Relaxed structures: amorphous SiO2/HfO2 with an oxide layer of 50% Ho and 50% Zr

Each slab has the added oxide between SiO2 below and HfO2 above. Learned potentials melted, quenched and relaxed it. DFT then relaxed only its middle, for up to 12 steps.

A slab (Hf24Ho4O110Si24Zr4), relaxed in r2SCAN:
166
Lattice="10.5 0 0 0 10.5 0 0 0 29" pbc="T T F"
O 4.544 0.043 5.244
O 7.251 0.693 5.16
O 0.292 7.362 5.191
O 1.915 9.595 5.315
O 9.718 9.804 5.276
O 3.735 7.748 5.385
O 5.562 2.706 5.633
O 0.119 4.393 5.608
Si 5.759 1.071 5.797
Si 0.486 8.895 5.76
Si 3.477 9.357 5.766
Si 8.717 0.44 5.892
O 9.642 1.796 5.89
O 4.323 5.068 5.89
Si 0.344 5.976 6.087
Si 3.5 6.407 6.347
Si 5.507 4.121 6.505
Si 10.071 3.192 6.602
O 6.832 5.11 6.637
O 1.92 6.02 6.565
O 9.479 6.137 7.017
O 5.866 0.78 7.393
O 8.721 3.647 7.367
O 0.529 8.757 7.394
O 3.595 9.379 7.394
O 8.28 10.356 7.363
Si 8.234 5.179 7.504
O 0.654 3.058 7.819
O 4.152 6.838 7.774
O 6.113 8.684 7.78
O 5.189 3.599 8.014
Si 6.819 10.139 8.046
Si 4.563 8.34 8.198
O 0.574 0.648 8.39
O 2.992 2.349 8.381
Si 1.449 1.975 8.723
Si 0.458 9.596 8.766
O 7.903 5.557 9.043
Si 4.191 3.126 9.175
O 9.641 9.068 9.545
O 6.897 10.498 9.603
O 4.435 8.368 9.782
O 1.637 9.491 9.88
O 3.795 4.448 10.057
O 1.579 1.699 10.346
O 4.862 2.156 10.269
Si 7.498 5.974 10.556
O 5.888 6.008 10.723
O 8.069 7.464 10.847
O 3.685 0.035 10.934
Si 2.088 0.218 10.872
Si 9.146 8.633 11.025
Si 6.908 0.022 11.204
Si 4.395 9.11 11.2
Si 4.686 5.058 11.291
O 8.159 4.961 11.638
O 8.413 10.04 11.608
O 5.895 9.389 11.742
O 6.621 1.426 11.931
Si 5.199 2.275 11.877
O 5.458 3.865 12.088
O 10.255 8.469 12.147
O 3.676 5.788 12.301
O 3.564 8.339 12.311
O 1.534 0.08 12.354
O 4.195 1.794 13.019
Ho 10.036 0.164 13.145
O 9.384 3.198 13.215
Si 8.61 4.639 13.16
Si 3.759 7.062 13.334
O 9.634 5.769 13.763
O 5.242 7.087 13.971
Ho 2.749 0.701 14.148
Ho 0.456 7.556 14.055
O 0.92 1.92 14.191
O 7.501 4.625 14.357
O 2.539 7.177 14.364
O 8.275 8.776 14.481
Si 10.022 2.587 14.633
O 4.784 9.991 14.585
O 0.332 9.625 14.813
O 9.117 1.235 14.9
Zr 6.287 8.511 15.002
Zr 5.465 0.941 15.822
O 9.982 3.678 15.821
Hf 5.9 4.847 15.854
Zr 9.015 5.531 15.859
O 7.173 6.6 15.984
O 10.266 7.038 16.031
Zr 9.086 9.883 16.022
O 7.074 10.332 16.02
O 3.469 1.521 16.054
O 6.148 2.8 16.198
O 4.183 5.496 16.216
O 5.516 8.366 16.837
Ho 3.414 7.267 17.33
O 6.554 4.839 17.74
O 1.542 8.626 17.704
O 8.721 8.556 17.686
O 9.174 0.574 17.759
O 5.219 0.793 17.887
O 8.904 5.919 17.905
O 1.576 6.051 17.911
O 1.516 0.78 17.975
Hf 3.246 1.914 18.031
Hf 6.915 7.22 18.044
O 8.563 3.057 18.161
Hf 0.027 7.374 18.167
O 1.795 3.265 18.27
Hf 10.433 2.154 18.435
Hf 6.636 2.482 18.412
O 5.062 6.762 18.612
O 4.641 3.263 18.663
O 3.554 8.894 19.239
O 6.855 8.886 19.365
Hf 1.719 9.85 19.366
Hf 8.69 9.967 19.405
Hf 8.595 4.663 19.535
Hf 1.543 4.878 19.493
Hf 5.254 5.01 19.524
Hf 5.173 9.985 19.504
O 10.4 8.856 19.655
O 6.984 0.928 19.825
O 10.36 3.634 19.811
O 3.414 0.886 19.871
O 7.112 6.196 19.944
O 10.431 6.172 19.94
O 10.342 0.909 19.986
O 6.86 3.638 20.005
O 3.35 5.621 20
O 1.677 4.957 21.606
O 5.176 4.955 21.604
O 8.673 4.958 21.607
O 1.678 10.208 21.603
O 5.175 10.204 21.605
O 8.673 10.207 21.602
O 1.677 2.234 21.799
O 5.175 2.231 21.799
O 8.675 2.233 21.798
O 1.675 7.482 21.797
O 5.175 7.48 21.799
O 8.674 7.482 21.798
Hf 3.425 1.117 22.09
Hf 6.925 1.117 22.089
Hf 10.425 1.12 22.086
Hf 3.424 6.366 22.087
Hf 6.924 6.366 22.09
Hf 10.424 6.368 22.09
Hf 1.677 3.702 23.19
Hf 5.176 3.701 23.188
Hf 8.675 3.702 23.189
Hf 1.676 8.953 23.186
Hf 5.175 8.95 23.188
Hf 8.675 8.953 23.186
O 3.425 2.553 23.616
O 6.926 2.552 23.615
O 10.425 2.554 23.614
O 3.426 4.993 23.561
O 6.923 4.993 23.562
O 10.425 4.996 23.563
O 3.424 7.802 23.612
O 6.925 7.802 23.615
O 10.425 7.805 23.614
O 3.424 10.243 23.562
O 6.926 10.243 23.561
O 10.424 10.246 23.555

A slab (Hf24Ho4O110Si24Zr4), relaxed in r2SCAN:
166
Lattice="10.5 0 0 0 10.5 0 0 0 29" pbc="T T F"
O 6.674 5.241 5.136
O 9.338 4.465 5.277
O 5.724 2.921 5.38
O 8.583 6.984 5.365
O 5.652 0.36 5.51
O 3.814 4.537 5.591
O 0.122 8.522 5.608
O 7.84 9.416 5.604
O 0.932 2.723 5.653
Si 5.435 4.437 5.835
Si 8.158 5.497 5.766
O 5.369 8.294 5.756
O 1.144 0.239 5.851
O 3.397 1.702 5.943
O 3.029 6.829 5.972
Si 9.041 8.372 6.022
Si 5.002 1.686 6.126
Si 0.051 3.935 6.231
Si 6.322 9.556 6.17
Si 1.845 1.586 6.353
O 1.177 5.092 6.453
O 2.973 9.179 6.497
Si 1.333 9.261 6.454
Si 2.759 5.348 6.554
Si 4.019 7.942 6.588
O 5.596 4.886 7.397
O 8.157 5.403 7.393
O 9.838 3.473 7.625
O 8.956 8.503 7.644
O 5.412 1.902 7.671
O 6.14 9.698 7.788
O 1.737 1.59 7.973
O 4.577 7.365 8.024
O 0.969 8.95 8.011
O 3.217 5.222 8.136
Si 8.679 4.283 8.444
Si 4.744 5.787 8.45
O 9.903 0.354 8.706
Si 9.995 9.21 8.656
O 7.448 3.324 8.902
Si 6.273 2.215 9.05
Si 0.793 1.087 9.175
Si 6.426 9.771 9.401
O 6.92 0.818 9.582
O 8.983 5.125 9.783
O 5.307 5.739 9.904
O 7.474 8.679 10.044
O 1.633 0.049 10.094
O 0.53 2.401 10.102
O 9.976 8.66 10.15
O 5.349 2.794 10.27
O 5.075 9.598 10.281
O 2.954 3.401 10.992
Si 8.72 8.309 11.098
Si 1.486 2.792 11.332
Si 8.444 5.418 11.291
Si 4.486 3.284 11.543
Si 5.389 6.104 11.472
O 6.978 6.158 11.739
O 9.217 6.811 11.651
Si 1.781 10.344 11.701
Si 4.671 9.163 11.802
O 4.771 7.522 11.879
O 3.116 9.514 12.023
O 2.002 1.43 12.176
O 8.449 4.135 12.183
O 4.766 4.782 12.155
O 0.78 3.634 12.472
O 8.339 8.949 12.517
O 0.535 9.769 12.463
O 4.682 2.345 12.881
O 5.525 9.926 12.95
O 8.008 1.373 13.53
Zr 6.134 1.163 13.872
Ho 9.405 3.411 13.92
Ho 9.551 10.216 13.867
Ho 7.75 7.22 13.962
Ho 2.16 2.774 14.058
O 0.29 1.634 14.329
O 5.742 6.909 14.607
O 8.928 5.602 14.845
O 0.785 4.155 14.952
O 0.598 7.557 14.961
O 8.295 8.939 15.307
O 6.298 2.03 15.66
O 0.517 10.04 15.686
Zr 0.222 5.741 15.847
Si 1.269 8.621 15.938
Hf 4.766 7.779 16.004
O 2.89 8.88 15.978
O 2.328 2.162 16.108
O 9.178 2.628 16.114
O 5.738 9.381 16.072
Hf 0.346 1.441 16.351
O 2.221 5.907 16.492
Hf 7.488 9.114 17.134
Hf 7.548 2.25 17.198
O 6.403 7.221 17.406
O 9.796 4.994 17.623
O 1.053 8.273 17.551
O 6.899 0.441 17.735
O 9.426 0.635 17.68
O 4.266 4.085 17.848
O 7.051 4.166 17.755
O 8.952 7.714 17.884
O 4.129 0.509 17.977
Zr 3.15 2.329 17.968
O 3.859 7.545 18.027
Hf 7.961 5.932 18.148
O 1.523 0.917 18.205
Hf 2.823 5.586 18.282
Zr 2.762 9.445 18.334
O 1.746 3.728 18.58
O 6.629 2.277 19.331
Hf 10.46 7.795 19.335
O 6.565 9.119 19.284
Hf 5.634 0.466 19.371
Hf 10.405 0.524 19.431
Hf 5.598 4.023 19.417
Hf 0.049 4.345 19.421
O 1.249 6.134 19.419
Hf 5.388 7.526 19.446
O 6.62 5.871 19.657
O 1.321 9.371 19.724
O 9.73 2.476 19.797
O 4.109 2.396 19.874
O 4.117 5.79 19.919
O 9.229 5.947 19.892
O 4.095 9.322 19.91
O 9.296 9.413 19.94
O 5.278 0.634 21.546
O 5.272 4.137 21.541
O 0.023 4.151 21.547
O 5.28 7.633 21.549
O 0.03 0.643 21.55
O 0.031 7.657 21.558
O 2.749 0.641 21.742
O 7.999 0.641 21.746
O 2.743 4.14 21.733
O 7.995 4.147 21.74
O 2.75 7.643 21.745
O 8.002 7.645 21.753
Hf 3.859 2.391 22.023
Hf 9.109 2.396 22.027
Hf 3.863 5.89 22.024
Hf 9.114 5.896 22.037
Hf 3.865 9.391 22.029
Hf 9.117 9.396 22.041
Hf 1.276 0.644 23.135
Hf 6.525 0.639 23.134
Hf 1.275 4.144 23.13
Hf 6.521 4.14 23.129
Hf 1.281 7.645 23.14
Hf 6.526 7.638 23.137
O 5.224 2.391 23.499
O 10.475 2.403 23.501
O 5.228 5.883 23.502
O 10.482 5.9 23.51
O 5.229 9.387 23.507
O 10.481 9.403 23.521
O 2.419 2.395 23.552
O 7.666 2.392 23.552
O 2.425 5.89 23.551
O 7.671 5.888 23.561
O 2.424 9.396 23.558
O 7.671 9.392 23.563

A slab (Hf24Ho4O110Si24Zr4), relaxed in r2SCAN:
166
Lattice="10.5 0 0 0 10.5 0 0 0 29" pbc="T T F"
O 9.456 5.36 5.246
O 4.896 7.964 5.242
O 6.75 5.894 5.268
O 4.37 0.25 5.543
O 0.571 7.324 5.543
O 1.628 4.806 5.629
O 2.514 9.02 5.644
O 4.18 5.397 5.7
Si 5.356 6.507 5.861
O 6.089 2.103 6.009
O 3.513 2.834 5.988
Si 0.357 5.767 5.982
Si 4.083 9.208 5.967
O 0.042 10.028 5.997
Si 8.049 5.33 6.073
Si 1.043 8.726 6.203
Si 3.06 4.377 6.301
Si 4.574 1.642 6.361
O 7.927 3.803 6.582
O 8.487 1.21 6.778
Si 7.349 2.369 6.99
Si 9.803 0.37 7.201
O 8.207 6.273 7.394
O 5.62 6.753 7.444
O 4.476 9.098 7.547
O 0.142 5.611 7.603
O 1.114 8.47 7.795
O 0.369 1.413 7.905
O 2.906 4.525 7.925
O 4.504 1.344 7.965
O 9.441 9.755 8.329
Si 4.758 7.742 8.381
O 6.78 2.412 8.526
Si 9.351 6.058 8.508
O 3.315 7.041 8.548
Si 0.017 8.71 8.953
Si 5.618 1.493 9.157
Si 2.809 5.581 9.154
O 9.617 7.429 9.304
Si 0.675 1.694 9.474
O 6.278 0.075 9.624
O 2.16 1.135 9.734
O 9.289 4.957 9.691
O 5.35 8.166 9.825
O 0.727 3.251 9.873
O 1.372 5.73 9.982
O 0.868 9.191 10.2
O 3.733 4.827 10.261
Si 0.209 4.653 10.44
O 10.065 1.022 10.461
O 5.258 2.372 10.456
Si 5.497 9.576 10.656
O 4.146 10.473 10.904
Si 2.912 0.976 11.153
O 2.919 8.069 11.625
Si 1.638 9.058 11.594
Si 3.531 4.024 11.664
O 3.054 2.458 11.784
O 7.891 1.501 11.883
Zr 6.523 3.043 11.89
Si 9.459 1.04 11.959
O 7.603 4.699 11.987
O 1.952 0.072 12.133
O 10.482 4.658 12.062
O 6.15 9.279 12.101
O 4.911 4.237 12.463
O 2.486 4.838 12.568
O 0.688 8.238 12.606
O 10.235 2.197 12.793
O 9.373 10.199 12.856
Zr 2.246 6.737 13.027
O 8.904 6.694 13.271
Si 10.305 3.682 13.37
Si 7.961 5.415 13.385
Ho 7.228 0.438 13.837
O 6.206 2.469 13.763
Ho 5.821 8.085 13.891
Zr 9.616 8.377 14.005
O 8.896 4.196 14.162
O 6.598 5.847 14.17
O 3.836 7.114 14.274
O 7.703 8.888 14.494
O 0.87 3.674 14.566
Ho 5.038 4.316 14.678
O 1.177 6.896 14.659
O 5.22 10.176 14.746
O 8.68 1.284 15.238
O 3.1 2.281 15.247
Si 2.104 3.55 15.625
O 3.056 4.872 15.6
Hf 3.756 0.407 15.79
Hf 2.651 7.301 16.02
O 10.025 8.482 15.969
O 2.698 9.299 15.986
Zr 8.316 2.964 16.202
O 6.349 3.688 16.262
O 1.515 3.462 17.127
Ho 9.598 10.4 17.068
O 7.232 1.687 17.402
O 1.356 6.475 17.399
O 4.13 6.934 17.384
O 8.98 5.183 17.455
O 4.484 0.986 17.559
O 9.555 2.192 17.605
Hf 9.877 7.075 17.57
O 8.005 7.853 17.699
O 1.099 0.597 17.862
Hf 5.594 2.809 17.958
O 4.31 4.221 18.094
Hf 2.584 5.053 18.373
O 10.465 8.791 18.617
O 8.245 10.292 18.767
Hf 0.737 2.474 18.887
O 6.96 3.595 19.153
Hf 4.595 7.374 19.227
Hf 8.178 1.759 19.278
O 3.17 9.036 19.254
O 5.811 9.056 19.31
Hf 8.324 5.012 19.391
Hf 4.501 0.111 19.457
Hf 7.793 8.469 19.48
Hf 1.316 9.934 19.482
O 1.934 3.793 19.615
O 9.547 3.502 19.703
O 9.38 6.75 19.725
O 6.122 1.327 19.845
O 6.475 6.616 19.845
O 2.708 1.064 19.906
O 2.999 6.386 19.871
O 10.103 1.038 19.96
O 1.052 5.103 21.556
O 4.559 5.103 21.558
O 8.053 5.1 21.56
O 1.052 10.352 21.556
O 4.562 10.352 21.558
O 8.053 10.351 21.561
O 1.052 2.376 21.749
O 1.054 7.627 21.748
O 4.554 2.377 21.751
O 8.052 2.376 21.757
O 4.556 7.627 21.752
O 8.055 7.626 21.754
Hf 2.804 1.263 22.04
Hf 6.303 1.26 22.045
Hf 9.802 1.261 22.043
Hf 2.805 6.513 22.04
Hf 6.305 6.511 22.044
Hf 9.803 6.512 22.042
Hf 1.053 3.847 23.138
Hf 4.554 3.847 23.141
Hf 8.053 3.846 23.143
Hf 1.056 9.097 23.139
Hf 4.558 9.097 23.141
Hf 8.056 9.096 23.143
O 2.803 5.139 23.51
O 6.303 5.137 23.517
O 9.802 5.139 23.515
O 2.805 10.389 23.509
O 6.304 10.387 23.519
O 9.804 10.389 23.516
O 2.802 2.699 23.564
O 6.301 2.696 23.571
O 9.804 2.699 23.568
O 2.805 7.949 23.566
O 6.306 7.946 23.57
O 9.807 7.949 23.566

A slab (Hf24Ho4O110Si24Zr4), relaxed in r2SCAN:
166
Lattice="10.5 0 0 0 10.5 0 0 0 29" pbc="T T F"
O 3.771 7.743 5.095
O 9.585 5.311 5.199
O 9.465 2.635 5.322
O 9.933 0.17 5.373
O 1.26 6.575 5.372
O 5.697 9.625 5.376
O 1.648 9.165 5.473
O 7.476 1.032 5.736
Si 2.315 7.725 5.791
O 9.752 8.157 5.752
Si 10.224 6.617 5.937
O 6.062 6.858 5.866
Si 5.131 8.196 5.882
Si 9.016 1.282 6.089
O 4.958 1.707 6.072
Si 9.757 3.975 6.127
Si 0.182 9.459 6.089
Si 6.038 0.501 6.198
O 5.662 4.224 6.44
O 0.708 3.971 6.844
Si 4.71 3.021 7.01
O 3.136 3.356 7.038
Si 5.891 5.716 7.04
O 8.655 4.036 7.315
O 2.402 7.455 7.401
O 9.818 6.382 7.508
O 4.741 8.423 7.453
O 9.345 1.273 7.71
O 0.458 9.829 7.665
O 6.136 0.165 7.758
Si 1.774 3.389 7.909
O 4.539 5.926 7.932
O 7.151 5.95 8.029
Si 8.667 5.42 8.149
Si 3.788 7.325 8.208
O 1.317 1.88 8.34
Si 0.189 0.711 8.499
O 5.104 2.772 8.555
O 2.015 4.311 9.208
Si 5.75 10.387 9.306
O 4.146 10.11 9.547
O 9.08 5.242 9.695
O 3.5 7.625 9.746
O 6.569 9.095 9.921
O 0.038 0.348 10.044
Si 5.091 2.507 10.121
O 6.037 1.186 10.268
O 3.567 2.197 10.636
Si 3.535 9.012 10.588
Si 2.07 4.85 10.737
O 5.698 3.863 10.761
O 0.906 5.945 10.878
O 5.989 6.624 10.913
Si 9.77 5.831 11.046
O 2.043 9.355 11.076
O 3.575 5.33 11.153
O 9.274 7.381 11.216
Si 6.184 8.211 11.236
Si 5.195 5.267 11.411
Si 0.774 10.332 11.392
O 4.715 8.787 11.73
O 1.645 3.635 11.774
Si 2.59 2.288 11.947
O 1.477 1.102 12.13
O 10.052 9.65 12.237
O 9.383 4.973 12.326
Si 9.052 8.361 12.477
O 7.315 8.475 12.451
O 5.605 5.126 12.959
O 3.535 2.479 13.191
O 2.152 7.479 13.615
O 9.393 7.769 13.935
Ho 10.314 3.992 13.986
O 6.627 2.575 14.124
Zr 4.89 3.535 14.239
O 4.824 7.385 14.323
O 3.32 5.161 14.544
Ho 6.99 6.033 14.468
Si 3.318 6.815 14.534
O 4.519 0.057 14.58
O 9.682 2.012 14.703
Zr 5.797 9.144 14.814
O 7.546 10.235 14.929
Hf 0.724 7.698 15.074
O 8.666 4.902 15.181
O 0.575 5.592 15.249
Hf 7.766 1.706 15.438
O 1.365 3.129 15.606
O 0.388 9.677 15.581
O 5.848 4.798 15.667
O 4.188 2.721 15.932
O 2.574 7.046 16.015
O 7.019 7.703 15.975
Hf 0.534 1.207 16.093
Zr 2.212 4.787 16.308
Hf 4.323 0.749 16.423
Ho 8.761 9.159 16.464
O 9.891 7.348 16.685
O 6.261 1.422 16.794
O 5.159 9.278 16.771
O 2.361 0.85 16.942
O 9.199 0.766 16.989
Zr 9.329 5.466 16.961
O 8.086 3.208 17.154
Ho 5.746 3.509 17.39
O 0.695 5.168 17.888
Hf 6.084 7.743 17.924
O 0.51 2.212 18.046
O 3.46 4.133 17.954
O 7.595 6.011 18.069
O 4.564 6.514 18.117
O 4.28 1.396 18.502
Hf 9.111 2.179 18.55
O 7.837 8.917 18.484
Hf 2.429 2.327 18.706
O 9.239 3.977 19.498
O 5.86 4.152 19.496
O 5.496 9.093 19.462
Hf 4.098 5.389 19.631
Hf 0.656 5.2 19.936
Hf 7.571 5.254 19.94
Hf 4.271 0.082 19.978
O 8.77 0.81 19.953
O 2.123 3.838 19.994
O 2.45 1.046 20.244
O 2.319 6.399 20.222
Hf 7.378 9.834 20.166
O 9.371 6.372 20.332
O 5.967 6.565 20.305
O 5.996 0.892 20.385
O 0.591 3 21.901
O 4.097 2.999 21.895
O 7.595 3 21.898
O 0.596 8.251 21.911
O 4.098 8.252 21.911
O 7.6 8.254 21.913
O 0.596 0.473 22.099
O 4.096 0.472 22.098
O 7.596 0.472 22.105
O 0.597 5.725 22.099
O 4.097 5.725 22.094
O 7.596 5.727 22.1
Hf 2.346 1.589 22.381
Hf 5.846 1.588 22.383
Hf 9.345 1.59 22.387
Hf 2.347 6.842 22.392
Hf 5.847 6.843 22.391
Hf 9.347 6.843 22.393
Hf 0.596 4.253 23.485
Hf 4.096 4.252 23.48
Hf 7.594 4.252 23.483
Hf 0.596 9.507 23.494
Hf 4.095 9.506 23.495
Hf 7.596 9.504 23.498
O 2.346 0.156 23.916
O 5.843 0.153 23.919
O 9.347 0.155 23.92
O 2.347 2.96 23.851
O 5.845 2.958 23.852
O 9.342 2.96 23.858
O 2.348 5.401 23.913
O 5.844 5.399 23.912
O 9.346 5.4 23.913
O 2.346 8.213 23.865
O 5.848 8.21 23.867
O 9.349 8.212 23.868

A slab (Hf24Ho4O110Si24Zr4), relaxed in r2SCAN:
166
Lattice="10.5 0 0 0 10.5 0 0 0 29" pbc="T T F"
O 0.125 0.099 5.156
O 0.422 7.996 5.214
O 2.744 9.601 5.363
O 8.546 9.056 5.46
O 8.246 1.367 5.581
Si 1.164 9.407 5.622
O 8.871 6.288 5.723
O 7.656 3.997 5.765
Si 9.131 0.048 5.863
Si 9.46 7.758 5.944
O 4.395 0.877 6.313
O 6.388 6.367 6.3
O 4.925 8.612 6.378
Si 7.702 5.45 6.499
Si 3.871 9.848 6.548
Si 7.792 2.586 6.57
O 3.899 6.18 7.021
O 3.931 3.467 7.124
Si 5.206 7.167 7.061
O 6.352 2.299 7.224
O 1.158 9.436 7.234
Si 4.771 2.083 7.356
O 9.299 10.493 7.492
O 9.624 7.905 7.579
O 8.867 2.793 7.782
Si 3.706 4.853 7.956
Si 10.282 9.322 8.04
O 7.91 5.144 8.105
O 3.472 9.816 8.136
O 5.641 7.363 8.626
O 2.251 5.004 8.655
O 4.45 1.598 8.869
Si 8.786 3.986 8.892
O 4.761 5.01 9.22
O 10.261 4.492 9.353
O 10.233 9.539 9.624
Si 2.872 9.61 9.597
O 2.205 8.121 9.79
O 1.766 0.263 9.853
Si 1.3 4.53 9.864
Si 5.353 6.377 9.906
O 7.982 3.383 10.144
O 9.705 1.404 10.525
Zr 5.017 1.09 10.649
O 1.68 3.144 10.596
O 6.764 6.088 10.627
O 4.109 9.854 10.642
Si 0.324 0.216 10.706
O 1.695 5.66 10.943
O 6.99 1.135 11.015
Si 8.32 2.058 11.034
Si 1.562 7.25 10.999
O 4.442 6.965 11.132
O 10.481 7.392 11.166
O 3.811 2.127 11.817
Si 2.21 2.352 11.9
O 8.134 8.012 11.851
Si 7.529 6.508 11.96
O 1.36 0.97 12.082
O 10.276 9.815 12.053
O 8.623 5.342 12.236
Si 9.674 8.311 12.188
O 2.292 7.759 12.384
O 8.565 2.629 12.542
Si 3.78 6.978 12.648
Si 8.551 4.064 13.248
O 3.631 5.502 13.217
O 1.873 3.155 13.323
O 6.63 6.61 13.31
O 4.332 7.991 13.792
O 10.052 8.114 13.756
Ho 1.241 9.796 13.929
O 7.127 4.188 14.088
O 9.785 4.246 14.268
O 0.025 1.303 14.515
O 2.491 1.022 14.646
Si 1.369 2.225 14.577
Si 6.686 5.665 14.627
Ho 3.497 4.475 15.062
O 5.315 5.844 15.425
O 4.613 2.613 15.489
O 7.925 6.088 15.638
Hf 4.162 7.795 15.745
Ho 9.193 7.955 15.72
O 2.768 9.311 15.825
O 8.004 9.841 15.813
Zr 4.161 0.817 15.905
O 1.508 3.168 15.884
O 5.361 9.618 15.863
O 0.215 9.574 16.047
Zr 9.309 0.821 16.134
O 2.8 6.316 16.109
Zr 9.543 4.62 16.197
O 8.649 2.71 16.328
O 0.034 6.455 16.567
Hf 6.6 9.659 17.468
O 5.526 0.986 17.581
O 5.362 7.699 17.551
Hf 1.598 9.766 17.554
O 2.906 0.946 17.672
O 0.28 1.107 17.669
O 0.344 4.294 17.839
O 8.027 7.967 17.845
O 2.898 4.327 17.892
O 5.679 4.561 17.889
O 8.273 4.728 17.912
Hf 1.689 6.066 17.865
O 8.112 0.681 17.951
Ho 6.918 2.736 17.958
O 2.497 7.996 18.061
Hf 1.601 2.69 18.185
Hf 6.743 6.217 18.257
O 0.11 9.432 18.952
O 0.102 6.341 19.328
O 5.421 9.607 19.269
Hf 4.313 0.901 19.396
Hf 9.462 0.88 19.438
Hf 4.303 4.42 19.402
Hf 4.093 7.976 19.41
Hf 9.557 4.461 19.48
Hf 9.329 7.963 19.476
O 5.364 2.638 19.599
O 0.201 2.656 19.676
O 5.379 6.292 19.715
O 2.863 2.593 19.816
O 8.207 2.689 19.792
O 2.862 6.129 19.776
O 8.07 6.209 19.909
O 2.928 9.78 19.857
O 8.28 9.698 20
O 4.045 0.936 21.526
O 9.297 0.938 21.538
O 4.045 4.443 21.531
O 9.296 4.44 21.539
O 4.045 7.936 21.528
O 9.298 7.935 21.538
O 1.518 0.936 21.724
O 6.77 0.937 21.728
O 1.516 4.44 21.718
O 6.771 4.438 21.728
O 1.515 7.934 21.724
O 6.769 7.938 21.73
Hf 2.634 2.689 22.006
Hf 7.887 2.687 22.018
Hf 2.636 6.188 22.011
Hf 7.887 6.189 22.022
Hf 2.633 9.685 22.008
Hf 7.885 9.688 22.02
Hf 0.052 0.936 23.119
Hf 5.295 0.936 23.113
Hf 0.053 4.437 23.12
Hf 5.299 4.438 23.116
Hf 0.05 7.935 23.122
Hf 5.295 7.937 23.116
O 1.2 2.69 23.535
O 4.002 2.688 23.48
O 6.444 2.687 23.54
O 9.257 2.688 23.493
O 1.199 6.183 23.542
O 4.001 6.196 23.489
O 6.443 6.186 23.544
O 9.255 6.193 23.499
O 1.2 9.684 23.541
O 4.002 9.689 23.481
O 6.444 9.688 23.544
O 9.258 9.689 23.491
